Relaxed structures from a DFT study of interstitial H in amorphous In-Ga-Zn oxide (In:Ga:Zn = 3:2:1)

They can include metastable forms and reference structures, such as a clean host or a free molecule. Learned potentials proposed many of the starting structures, and made any amorphous part.

A periodic cell (Ga24HIn36O102Zn12, charge +1), relaxed in HSE06:
175
Lattice="13.0718 0 0 0 13.0718 0 0 0 13.0718" pbc="T T T"
In 1.209 6.536 0.002
In 2.196 12.669 0.247
O 9 1.57 0.256
O 3.592 2.708 0.268
O 9.485 6.688 0.296
O 2.303 10.572 0.337
In 12.596 2.68 0.399
O 10.99 3.918 0.403
O 4.417 13.017 0.381
Ga 11.073 5.742 0.495
Ga 5.895 8.944 0.478
Zn 9.723 8.574 0.602
Zn 9.142 3.458 0.71
O 7.779 9.214 0.714
O 6.546 6.16 0.823
Ga 4.808 1.615 1.135
O 11.72 0.954 1.245
Ga 2.323 3.711 1.173
Ga 1.156 9.399 1.164
O 3.04 5.506 1.265
Ga 5.546 11.872 1.355
O 7.297 12.363 1.409
O 12.767 10.544 1.721
O 1.181 7.643 1.759
O 0.559 3.259 2.162
O 11.592 6.032 2.23
O 1.96 0.138 2.258
O 5.564 8.822 2.284
O 8.586 4.004 2.496
O 9.858 9.017 2.546
O 4.43 11.314 2.631
In 7.151 5.475 2.685
O 5.091 1.224 2.893
O 2.98 3.361 2.928
Ga 11.45 0.658 3.045
In 7.649 9.06 3.006
O 2.104 9.73 3.027
O 10.337 12.29 3.06
Zn 8.35 12.675 3.079
Ga 4.043 9.489 3.192
In 11.259 10.384 3.236
In 3.325 5.484 3.414
O 8.305 6.988 3.422
In 1.175 11.633 3.357
In 12.564 4.629 3.456
In 1.434 1.876 3.626
O 11.026 2.403 3.626
O 5.435 4.918 3.659
In 10.496 7.192 3.653
Ga 9.247 2.877 3.758
O 7.709 11.01 3.837
O 8.166 1.4 3.873
O 3.469 7.553 3.867
In 1.12 7.908 3.874
O 12.993 0.478 4.061
O 1.243 5.78 4.105
O 12.153 8.521 4.107
In 4.207 12.616 4.16
In 4.53 2.755 4.265
O 12.657 11.12 4.645
O 3.066 1.32 4.839
O 11.23 5.51 4.806
H 3.923 7.508 4.752
O 4.405 9.995 4.889
O 0.25 3.254 5.04
O 7.246 8.802 5.118
O 2.389 11.751 5.162
O 3.475 4.531 5.385
O 9.445 3.141 5.637
Zn 8.041 7.139 5.553
Ga 7.86 10.538 5.597
In 7.569 1.733 5.835
In 11.495 2.414 5.826
O 5.847 2.942 5.827
O 9.885 7.562 5.85
Zn 12.618 9.557 5.912
Zn 2.777 9.911 5.932
In 1.466 4.728 6.006
In 5.474 5.143 5.957
O 1.343 8.591 5.982
Ga 12.728 12.563 5.952
Zn 5.543 9.08 6.127
O 4.97 12.944 6.087
O 11.093 0.382 6.186
O 7.485 5.462 6.163
O 4.87 7.173 6.16
O 9.587 10.477 6.229
O 7.891 12.789 6.314
Ga 11.312 6.421 6.428
In 2.873 0.106 6.679
O 0.846 0.675 6.771
O 13.014 5.725 7.041
O 6.644 10.536 7.059
O 11.914 8.189 7.21
O 12.633 11.137 7.189
Ga 6.272 12.31 7.192
In 8.747 4.359 7.313
In 9.771 12.265 7.266
O 3.902 9.232 7.522
In 9.946 8.895 7.641
O 7.988 2.475 7.755
O 10.402 5.507 7.815
O 11.941 2.68 7.918
O 1.967 3.945 7.867
Ga 4.156 7.301 7.858
In 0.699 7.59 7.881
O 4.861 5.26 8.067
O 3.136 1.515 8.201
In 0.911 2.147 8.255
In 3.948 3.387 8.361
O 2.499 6.758 8.419
O 8.099 8.193 8.394
O 3.136 11.982 8.48
O 6.53 0.029 8.831
O 10.372 10.646 8.857
O 9.356 0.198 9.024
In 11.94 4.711 8.998
Ga 3.796 10.338 8.975
Ga 12.194 11.115 8.959
Ga 6.95 1.804 9.097
O 8.081 5.012 9.337
In 10.836 1.502 9.536
O 5.691 3.094 9.46
O 5.181 7.554 9.459
O 12.234 12.888 9.546
Zn 8.939 6.828 9.592
O 0.022 6.519 9.667
Ga 3.041 0.312 9.763
In 6.097 5.61 9.765
In 6.791 9.004 9.784
In 1.85 5.366 9.885
O 10.452 7.945 9.858
O 5.369 10.565 9.948
Zn 7.999 12.212 9.931
O 10.42 3.511 9.969
O 12.983 9.815 9.976
O 1.367 1.197 10.099
O 0.396 3.726 10.072
O 2.761 9.342 10.098
O 3.035 3.579 10.462
Ga 8.76 3.802 10.618
Zn 9.919 9.715 10.592
O 4.529 0.916 10.697
O 7.944 2.128 10.666
O 8.113 10.387 10.792
Zn 3.721 7.954 10.902
O 7.453 7.094 11.011
In 12.21 8.004 11.057
Ga 13.066 0.318 11.173
O 2.825 12.107 11.241
Ga 1.539 2.833 11.315
In 1.504 10.336 11.37
In 5.032 12.082 11.437
In 4.814 2.869 11.459
O 5.412 4.875 11.547
O 11.492 1.313 11.627
O 2.704 6.372 11.576
O 7.147 12.735 11.665
O 0.188 11.886 12.19
Ga 7.513 1.329 12.326
O 8.38 4.453 12.256
O 10.872 9.319 12.296
O 12.317 6.35 12.398
O 0.744 8.631 12.409
O 1.033 1.434 12.54
O 4.813 7.962 12.518
Ga 7.872 6.199 12.579
O 1.162 4.086 12.781
In 8.039 11.173 12.875
O 10.038 11.874 12.85
Ga 10.477 0.545 13.025
In 4.561 5.981 13.005
O 5.718 10.703 12.956
Zn 11.783 10.891 13.047
O 6.134 2.235 13.052

A periodic cell (Ga24HIn36O102Zn12, charge +1), relaxed in r2SCAN:
175
Lattice="13.0718 0 0 0 13.0718 0 0 0 13.0718" pbc="T T T"
O 3.567 2.771 0.236
In 2.131 12.698 0.228
O 8.976 1.571 0.331
O 9.438 6.739 0.343
O 2.242 10.6 0.318
In 12.565 2.684 0.369
O 10.953 3.938 0.434
O 4.372 0.003 0.451
Ga 11.024 5.773 0.513
Ga 5.869 8.934 0.458
Zn 9.114 3.481 0.721
Zn 9.709 8.623 0.668
O 7.746 9.23 0.734
O 6.494 6.231 0.817
Ga 4.811 1.706 1.05
Ga 1.052 9.446 1.143
O 11.71 0.926 1.239
Ga 2.274 3.749 1.166
O 2.94 5.55 1.232
Ga 5.412 11.838 1.396
O 7.193 12.324 1.503
O 12.614 10.506 1.578
O 0.96 7.686 1.709
O 0.506 3.313 2.141
O 1.84 0.255 2.207
O 11.496 6.083 2.256
O 5.555 8.826 2.269
O 8.468 3.988 2.475
O 9.763 9.149 2.614
In 7.086 5.513 2.683
O 4.307 11.296 2.701
O 5.397 1.609 2.81
O 2.97 3.397 2.902
Ga 11.399 0.667 3.039
H 6.381 1.601 2.957
In 7.579 9.079 3.025
O 2.03 9.774 2.972
Ga 3.921 9.228 3.144
O 10.244 12.3 3.143
Zn 8.289 12.655 3.116
In 11.348 10.435 3.232
In 3.305 5.555 3.433
O 8.252 7.02 3.429
In 12.497 4.671 3.451
In 1.555 11.739 3.481
In 1.374 1.947 3.619
O 10.886 2.407 3.567
O 3.241 7.571 3.632
Ga 9.111 2.862 3.742
O 5.406 4.923 3.695
In 10.438 7.252 3.691
O 7.904 1.425 3.831
In 1.101 7.907 3.832
O 7.181 11.257 4.041
O 12.906 0.59 4.108
O 1.163 5.776 4.119
O 12.117 8.575 4.128
In 4.401 2.783 4.373
O 12.862 11.175 4.593
In 5.007 11.708 4.572
O 11.158 5.516 4.84
O 4.505 9.714 4.848
O 2.945 1.429 4.88
O 0.174 3.302 5.042
O 7.353 8.891 5.125
O 2.723 11.61 5.245
O 3.442 4.58 5.411
O 9.329 3.084 5.608
Zn 8.005 7.145 5.563
Ga 7.85 10.644 5.681
In 11.428 2.455 5.77
In 7.478 1.691 5.901
O 9.848 7.584 5.855
Zn 12.605 9.604 5.893
Ga 12.68 12.623 5.873
O 5.744 2.929 5.961
In 1.416 4.787 6.022
In 5.48 5.146 5.958
O 1.294 8.612 6.02
Zn 2.833 9.745 5.962
O 11.036 0.435 6.114
O 7.519 5.419 6.076
O 5.168 13.036 6.135
Zn 5.656 8.947 6.218
O 9.589 10.506 6.189
O 5.082 7.142 6.311
Ga 11.293 6.455 6.445
O 7.936 12.762 6.431
In 2.955 0.141 6.558
O 0.87 0.562 6.781
O 12.966 5.753 7.104
O 6.558 10.551 7.075
O 12.297 11.204 7.115
O 11.883 8.226 7.2
In 8.742 4.349 7.3
In 9.891 12.254 7.307
Ga 6.331 12.329 7.39
O 3.942 9.194 7.52
In 9.914 8.911 7.629
O 8.014 2.452 7.788
O 1.954 3.924 7.843
O 10.346 5.56 7.836
O 11.902 2.691 7.881
Ga 4.161 7.256 7.887
In 0.668 7.7 7.966
O 4.827 5.241 8.095
O 3.153 1.489 8.154
In 0.89 2.115 8.188
In 3.979 3.347 8.265
O 2.468 6.742 8.354
O 8.049 8.195 8.368
O 3.228 11.989 8.421
Ga 3.809 10.333 8.95
O 10.295 10.636 8.914
Ga 12.137 11.106 8.947
O 6.548 0.035 9.002
O 9.358 0.208 9.049
In 11.945 4.747 8.969
Ga 6.997 1.821 9.159
O 8.06 5.009 9.325
In 10.814 1.56 9.52
O 5.713 3.096 9.457
Zn 8.937 6.8 9.52
O 5.143 7.537 9.507
O 12.196 12.893 9.498
Ga 3.039 0.299 9.715
O 0.027 6.533 9.696
In 1.857 5.337 9.826
In 6.079 5.599 9.772
O 10.421 7.936 9.83
In 6.766 8.969 9.833
O 13.009 9.753 9.814
O 1.357 1.176 10.047
O 10.435 3.574 9.983
O 0.371 3.698 10.036
O 2.727 9.328 10.027
O 5.364 10.559 9.951
Zn 8.096 12.199 10.012
O 3.021 3.562 10.41
Ga 8.781 3.862 10.641
Zn 9.84 9.66 10.615
O 4.492 0.928 10.707
O 8.028 2.151 10.692
O 8.067 10.382 10.844
Zn 3.663 7.956 10.887
O 7.458 7.115 11
Ga 13.04 0.32 11.119
In 12.173 7.989 11.052
O 2.816 12.1 11.211
Ga 1.522 2.819 11.273
In 1.487 10.339 11.318
In 4.785 2.898 11.412
In 5.029 12.096 11.42
O 2.688 6.36 11.543
O 11.47 1.334 11.62
O 5.419 4.887 11.57
O 7.143 12.757 11.708
O 0.119 11.851 12.085
Ga 7.532 1.362 12.325
O 8.367 4.497 12.276
O 0.728 8.634 12.329
O 10.813 9.293 12.284
O 12.266 6.334 12.395
O 1.005 1.409 12.498
O 4.755 7.99 12.5
Ga 7.844 6.247 12.591
O 1.127 4.059 12.737
O 9.977 11.895 12.821
In 7.982 11.191 12.927
Ga 10.456 0.557 13.019
O 6.145 2.293 12.992
In 4.496 5.993 12.991
O 5.651 10.718 12.972
Zn 11.707 10.899 12.97
In 1.177 6.551 13.053

A periodic cell (Ga24HIn36O102Zn12, charge +1), relaxed in HSE06:
175
Lattice="13.0718 0 0 0 13.0718 0 0 0 13.0718" pbc="T T T"
O 3.561 2.768 0.238
In 2.095 12.703 0.237
O 8.972 1.587 0.293
O 9.453 6.742 0.332
O 2.222 10.617 0.326
In 12.571 2.696 0.396
O 10.969 3.951 0.42
O 4.348 0.008 0.479
Ga 11.043 5.784 0.497
Ga 5.871 8.963 0.468
Zn 9.129 3.49 0.715
Zn 9.708 8.629 0.652
O 7.745 9.259 0.741
O 6.514 6.198 0.817
Ga 4.81 1.711 1.046
Ga 1.042 9.444 1.13
O 11.69 0.947 1.233
Ga 2.286 3.759 1.171
O 2.978 5.543 1.238
Ga 5.403 11.852 1.411
O 7.186 12.319 1.511
O 12.592 10.468 1.553
O 0.979 7.687 1.704
O 1.783 0.22 2.225
O 0.506 3.311 2.156
O 11.516 6.086 2.24
O 5.568 8.832 2.274
O 8.464 3.981 2.475
O 9.776 9.14 2.618
In 7.092 5.504 2.685
O 4.327 11.303 2.734
O 5.397 1.643 2.8
O 2.963 3.391 2.907
Ga 11.391 0.662 3.03
H 6.373 1.62 2.957
In 7.596 9.058 3.019
O 2.053 9.755 2.967
O 10.258 12.284 3.141
Zn 8.292 12.647 3.126
Ga 3.932 9.202 3.152
In 11.371 10.433 3.216
In 12.512 4.692 3.449
In 3.324 5.542 3.437
O 8.271 7.007 3.413
In 1.623 11.704 3.5
In 1.35 1.93 3.618
O 10.861 2.386 3.566
O 3.245 7.549 3.618
Ga 9.105 2.858 3.744
O 5.414 4.962 3.702
In 10.461 7.264 3.671
O 7.906 1.422 3.829
In 1.12 7.891 3.818
O 7.2 11.23 4.046
O 1.177 5.766 4.118
O 12.139 8.583 4.112
O 12.851 0.642 4.154
In 4.378 2.762 4.374
O 12.891 11.191 4.559
In 5.042 11.658 4.6
O 11.167 5.554 4.804
O 2.918 1.424 4.875
O 4.502 9.685 4.853
O 0.149 3.305 5.027
O 7.346 8.861 5.112
O 2.742 11.589 5.272
O 3.445 4.564 5.405
Zn 8.034 7.117 5.536
O 9.346 3.073 5.613
In 11.439 2.397 5.747
Ga 7.848 10.595 5.677
In 7.487 1.711 5.887
O 5.774 2.932 5.881
O 9.856 7.594 5.86
Zn 12.639 9.588 5.878
Ga 12.692 12.595 5.878
In 1.419 4.734 5.998
In 5.478 5.126 5.962
O 1.313 8.572 5.997
Zn 2.845 9.726 5.989
O 7.511 5.417 6.101
O 5.154 13.025 6.115
O 11.052 0.398 6.176
Zn 5.652 8.911 6.218
O 9.568 10.506 6.223
O 5.069 7.115 6.338
Ga 11.286 6.446 6.427
O 7.929 12.796 6.428
In 2.969 0.138 6.557
O 0.89 0.536 6.773
O 6.523 10.573 7.019
O 12.971 5.721 7.061
O 12.389 11.16 7.107
O 11.898 8.202 7.189
In 8.742 4.346 7.3
In 9.841 12.259 7.318
Ga 6.333 12.348 7.364
In 9.939 8.906 7.641
O 3.941 9.179 7.552
O 7.968 2.479 7.777
O 1.914 3.885 7.824
O 10.368 5.518 7.802
O 11.925 2.662 7.871
Ga 4.165 7.238 7.916
In 0.677 7.601 7.883
O 4.826 5.22 8.101
O 3.163 1.487 8.154
In 0.891 2.075 8.167
In 3.911 3.372 8.335
O 2.474 6.725 8.398
O 8.056 8.252 8.399
O 3.238 11.993 8.437
In 11.952 4.717 8.935
O 10.32 10.652 8.883
Ga 12.156 11.121 8.928
O 6.541 0.049 8.976
Ga 3.813 10.337 8.968
O 9.355 0.208 9.061
Ga 6.962 1.838 9.146
O 8.057 5.029 9.326
In 10.822 1.545 9.502
O 5.674 3.096 9.47
Zn 8.91 6.84 9.549
O 5.155 7.523 9.525
O 12.215 12.907 9.483
Ga 3.038 0.306 9.72
O 0.004 6.544 9.658
In 6.072 5.582 9.776
O 10.427 7.953 9.812
O 10.421 3.552 9.932
In 1.817 5.375 9.889
In 6.764 8.973 9.867
O 12.978 9.821 9.898
O 1.355 1.205 10.049
O 5.369 10.561 9.971
Zn 8.06 12.221 10.021
O 0.364 3.755 10.067
O 2.746 9.36 10.075
O 3 3.589 10.427
Ga 8.783 3.858 10.618
Zn 9.848 9.688 10.593
O 4.485 0.929 10.72
O 7.994 2.168 10.674
Zn 3.671 7.968 10.91
O 8.069 10.397 10.854
O 7.458 7.123 11.018
In 12.181 8.012 11.029
Ga 13.036 0.335 11.115
O 2.804 12.122 11.228
Ga 1.498 2.841 11.279
In 1.476 10.36 11.333
In 4.764 2.903 11.422
In 5.003 12.1 11.438
O 11.457 1.327 11.596
O 5.389 4.892 11.566
O 2.676 6.381 11.57
O 7.119 12.768 11.719
O 0.127 11.892 12.109
Ga 7.52 1.38 12.305
O 8.39 4.501 12.254
O 0.73 8.643 12.33
O 10.807 9.301 12.265
O 12.278 6.363 12.382
O 0.987 1.433 12.497
O 4.781 7.988 12.518
Ga 7.859 6.239 12.594
O 1.126 4.074 12.761
O 9.966 11.911 12.83
Zn 11.701 10.906 12.948
In 7.977 11.216 12.931
Ga 10.451 0.572 13.001
O 6.129 2.293 12.978
In 4.518 6.003 13.006
O 5.635 10.736 12.985
In 1.174 6.569 13.057

A periodic cell (Ga24HIn36O102Zn12, charge +1), relaxed in r2SCAN:
175
Lattice="13.0718 0 0 0 13.0718 0 0 0 13.0718" pbc="T T T"
O 6.147 2.216 0.002
In 2.21 12.667 0.238
O 9.005 1.529 0.343
O 3.612 2.72 0.321
O 2.252 10.557 0.323
In 12.614 2.644 0.403
O 9.474 6.65 0.388
Ga 5.934 8.9 0.447
O 4.419 13.002 0.366
Ga 11.069 5.725 0.522
O 11.018 3.905 0.569
Zn 9.711 8.553 0.609
O 7.807 9.197 0.663
Zn 9.162 3.413 0.784
O 6.535 6.14 0.876
Ga 4.822 1.586 1.163
Ga 2.332 3.726 1.218
O 2.947 5.563 1.24
Ga 1.048 9.432 1.163
O 11.745 0.904 1.25
Ga 5.502 11.798 1.341
O 7.258 12.308 1.411
O 12.646 10.537 1.654
O 0.79 7.555 1.766
H 12.923 7.211 1.886
O 1.939 0.182 2.233
O 0.58 3.262 2.165
O 11.707 6.17 2.214
O 5.632 8.842 2.271
O 8.617 4.023 2.542
O 4.297 11.242 2.546
O 9.832 9.036 2.551
In 7.169 5.488 2.752
O 5.113 1.171 2.918
O 1.952 9.741 2.926
O 3 3.425 2.976
In 7.647 9.099 3.031
Ga 11.435 0.666 3.057
O 10.293 12.313 3.06
Zn 8.306 12.691 3.058
Ga 4.01 9.359 3.155
In 11.229 10.404 3.252
In 1.168 11.675 3.345
In 12.591 4.627 3.464
In 3.379 5.592 3.47
O 8.3 7.026 3.468
O 11.042 2.426 3.617
O 3.307 7.644 3.57
In 1.466 1.891 3.652
O 5.451 4.879 3.693
In 10.474 7.214 3.695
Ga 9.254 2.879 3.8
O 8.159 1.396 3.9
O 7.635 11.066 3.882
In 1.198 7.943 3.975
O 12.995 0.489 4.062
O 1.242 5.798 4.139
O 12.168 8.524 4.113
In 4.273 12.47 4.188
In 4.556 2.745 4.276
O 12.644 11.135 4.641
O 3.109 1.277 4.835
O 11.227 5.483 4.791
O 4.42 10.06 4.816
O 0.291 3.265 5.065
O 7.285 8.858 5.169
O 2.37 11.729 5.151
O 3.512 4.564 5.428
Zn 8.014 7.169 5.642
Ga 7.877 10.604 5.646
O 9.462 3.12 5.664
In 11.521 2.439 5.837
O 9.9 7.536 5.846
In 7.577 1.673 5.878
O 5.819 2.885 5.923
Zn 12.591 9.582 5.909
Zn 2.808 9.924 5.92
Ga 12.704 12.592 5.929
In 1.506 4.778 6.037
In 5.512 5.13 6.004
O 1.34 8.67 6.042
Zn 5.515 9.041 6.005
O 11.061 0.405 6.133
O 7.548 5.405 6.073
O 9.624 10.452 6.213
O 4.97 12.835 6.151
O 5.079 7.169 6.26
Ga 11.348 6.404 6.424
O 7.877 12.672 6.352
In 2.846 0.105 6.657
O 0.818 0.704 6.753
O 13.038 5.748 7.079
O 11.935 8.194 7.2
O 6.675 10.457 7.25
O 12.503 11.177 7.183
In 8.77 4.354 7.328
In 9.854 12.227 7.286
Ga 6.261 12.261 7.295
O 3.919 9.259 7.479
In 9.98 8.858 7.64
O 8.041 2.437 7.774
O 10.428 5.511 7.81
O 11.94 2.699 7.934
O 2.034 3.958 7.888
Ga 4.209 7.314 7.857
In 0.721 7.676 7.95
O 4.895 5.257 8.139
O 3.138 1.498 8.193
In 0.923 2.177 8.253
In 4.043 3.335 8.331
O 2.53 6.755 8.319
O 8.118 8.103 8.31
O 2.952 11.967 8.46
O 6.551 0.028 8.891
Ga 3.673 10.35 8.935
O 10.351 10.623 8.884
O 9.381 0.22 9.003
In 11.957 4.753 9.025
Ga 12.176 11.104 8.984
Ga 7.012 1.796 9.134
O 8.1 4.986 9.336
In 6.735 9.307 9.261
O 5.242 7.655 9.432
In 10.844 1.542 9.546
O 5.745 3.059 9.498
O 12.21 12.877 9.557
O 0.08 6.538 9.701
Zn 8.886 6.852 9.675
Ga 2.999 0.296 9.756
In 1.935 5.331 9.78
In 6.135 5.69 9.826
O 10.442 7.929 9.831
O 5.259 10.674 9.845
O 13.002 9.756 9.92
Zn 8.081 12.246 9.949
O 10.464 3.553 10.032
O 1.344 1.194 10.092
O 0.421 3.726 10.058
O 2.717 9.27 10.056
O 3.064 3.542 10.458
Ga 8.781 3.817 10.648
Zn 9.834 9.667 10.593
O 4.482 0.915 10.693
O 8.033 2.103 10.696
O 8.047 10.393 10.666
Zn 3.81 7.982 10.887
O 7.481 6.966 11.081
In 12.194 7.985 11.056
Ga 13.061 0.308 11.172
O 2.805 12.078 11.226
Ga 1.557 2.829 11.308
In 1.501 10.306 11.362
In 5.039 12.099 11.414
In 4.825 2.856 11.476
O 2.773 6.352 11.484
O 5.448 4.854 11.582
O 11.503 1.335 11.656
O 7.158 12.746 11.658
O 0.144 11.845 12.149
O 8.418 4.379 12.327
O 10.84 9.281 12.271
Ga 7.542 1.327 12.356
O 12.294 6.31 12.388
O 0.771 8.57 12.434
O 1.056 1.414 12.536
Ga 7.873 6.117 12.645
O 4.755 7.947 12.568
O 1.175 4.079 12.776
In 7.998 11.144 12.83
O 10 11.869 12.766
In 1.248 6.432 12.94
O 5.711 10.667 12.907
Ga 10.482 0.523 13.037
In 4.559 5.949 13.03
Zn 11.717 10.891 12.999

A periodic cell (Ga24HIn36O102Zn12, charge +1), relaxed in HSE06:
175
Lattice="13.0718 0 0 0 13.0718 0 0 0 13.0718" pbc="T T T"
In 2.188 12.667 0.242
O 8.997 1.538 0.31
O 3.602 2.718 0.322
O 2.241 10.57 0.329
In 12.618 2.648 0.433
O 9.491 6.643 0.374
Ga 5.94 8.921 0.447
O 4.404 12.997 0.381
Ga 11.092 5.732 0.51
O 11.034 3.914 0.553
Zn 9.704 8.55 0.595
O 7.808 9.219 0.655
Zn 9.18 3.413 0.782
O 6.554 6.089 0.882
O 11.72 0.923 1.248
Ga 4.811 1.584 1.155
Ga 2.34 3.74 1.218
O 2.973 5.563 1.236
Ga 1.044 9.439 1.164
Ga 5.499 11.801 1.346
O 7.256 12.286 1.426
O 12.637 10.524 1.644
O 0.797 7.554 1.76
H 12.937 7.205 1.883
O 1.922 0.164 2.236
O 0.578 3.266 2.182
O 11.726 6.17 2.202
O 5.647 8.856 2.269
O 8.611 3.996 2.551
O 9.841 9.023 2.552
O 4.331 11.249 2.584
In 7.177 5.467 2.76
O 5.09 1.19 2.913
O 1.949 9.744 2.924
O 2.992 3.436 2.976
In 7.658 9.084 3.032
Ga 11.444 0.645 3.054
O 10.315 12.288 3.061
Zn 8.321 12.662 3.073
Ga 4.021 9.356 3.162
In 11.246 10.389 3.237
In 1.179 11.667 3.368
In 12.615 4.652 3.467
In 3.391 5.597 3.471
O 8.312 7.01 3.453
O 3.303 7.64 3.531
In 1.454 1.885 3.648
O 11.032 2.382 3.639
O 5.452 4.903 3.697
In 10.49 7.219 3.68
Ga 9.257 2.856 3.807
O 8.165 1.378 3.909
O 7.677 11.026 3.895
In 1.212 7.939 3.961
O 12.999 0.482 4.063
O 1.257 5.797 4.14
O 12.182 8.521 4.098
In 4.248 12.517 4.175
In 4.541 2.759 4.265
O 12.646 11.132 4.638
O 3.096 1.29 4.829
O 11.233 5.502 4.76
O 4.406 10.02 4.827
O 0.276 3.26 5.056
O 7.276 8.826 5.165
O 2.387 11.738 5.155
O 3.511 4.562 5.421
Zn 8.04 7.144 5.615
O 9.473 3.111 5.67
Ga 7.872 10.557 5.656
In 11.521 2.408 5.835
O 9.91 7.537 5.844
In 7.567 1.681 5.866
O 5.837 2.894 5.86
Zn 12.615 9.569 5.904
Zn 2.811 9.92 5.935
In 1.51 4.739 6.019
In 5.503 5.118 6.021
O 1.353 8.64 6.021
Zn 5.504 9 5.994
Ga 12.722 12.568 5.951
O 7.532 5.406 6.102
O 4.959 12.838 6.13
O 11.085 0.377 6.178
O 9.604 10.45 6.249
O 5.045 7.144 6.282
O 7.869 12.696 6.347
Ga 11.344 6.392 6.406
In 2.857 0.114 6.663
O 0.835 0.699 6.75
O 13.046 5.734 7.031
O 11.942 8.178 7.192
O 6.665 10.468 7.232
O 12.607 11.145 7.191
In 8.763 4.348 7.327
In 9.814 12.235 7.285
Ga 6.258 12.271 7.269
O 3.91 9.258 7.507
In 9.999 8.856 7.65
O 7.997 2.455 7.756
O 10.446 5.466 7.776
O 11.959 2.679 7.928
O 2.005 3.955 7.888
Ga 4.205 7.318 7.884
In 0.722 7.605 7.886
O 3.135 1.511 8.196
In 0.926 2.163 8.248
O 4.895 5.247 8.156
O 8.13 8.15 8.336
In 3.992 3.364 8.395
O 2.53 6.762 8.366
O 2.976 11.985 8.467
O 6.543 0.042 8.864
O 10.383 10.634 8.86
O 9.384 0.22 9.003
In 11.95 4.728 9.011
Ga 3.677 10.363 8.952
Ga 12.2 11.11 8.973
Ga 6.979 1.811 9.119
O 8.098 4.995 9.333
In 6.734 9.337 9.256
O 5.257 7.659 9.441
In 10.855 1.523 9.535
O 5.71 3.054 9.509
O 12.228 12.883 9.547
O 0.051 6.535 9.665
Zn 8.865 6.886 9.698
Ga 2.995 0.308 9.764
In 1.899 5.354 9.812
In 6.135 5.689 9.836
O 10.445 7.94 9.826
O 5.268 10.693 9.851
O 10.45 3.528 9.993
O 12.988 9.794 9.978
Zn 8.053 12.274 9.951
O 1.341 1.214 10.096
O 0.411 3.754 10.072
O 2.745 9.309 10.104
O 3.04 3.561 10.474
Ga 8.779 3.81 10.627
Zn 9.848 9.694 10.575
O 4.473 0.919 10.707
O 8.002 2.112 10.676
O 8.054 10.414 10.657
Zn 3.817 7.985 10.902
In 12.199 7.999 11.041
O 7.476 6.938 11.099
Ga 13.058 0.317 11.171
O 2.795 12.097 11.238
Ga 1.532 2.847 11.317
In 1.496 10.318 11.38
In 5.02 12.106 11.426
In 4.805 2.861 11.484
O 2.752 6.368 11.493
O 11.489 1.321 11.637
O 5.412 4.859 11.575
O 7.14 12.755 11.668
O 0.151 11.871 12.165
Ga 7.529 1.346 12.337
O 8.437 4.366 12.311
O 10.836 9.285 12.259
O 12.311 6.333 12.379
O 0.77 8.582 12.442
O 1.034 1.434 12.536
O 4.781 7.938 12.581
Ga 7.889 6.092 12.654
O 1.169 4.089 12.797
In 7.995 11.163 12.83
O 9.992 11.877 12.773
In 1.253 6.455 12.946
O 5.701 10.679 12.909
Ga 10.474 0.532 13.022
In 4.582 5.954 13.045
Zn 11.715 10.894 12.984
O 6.128 2.212 13.062
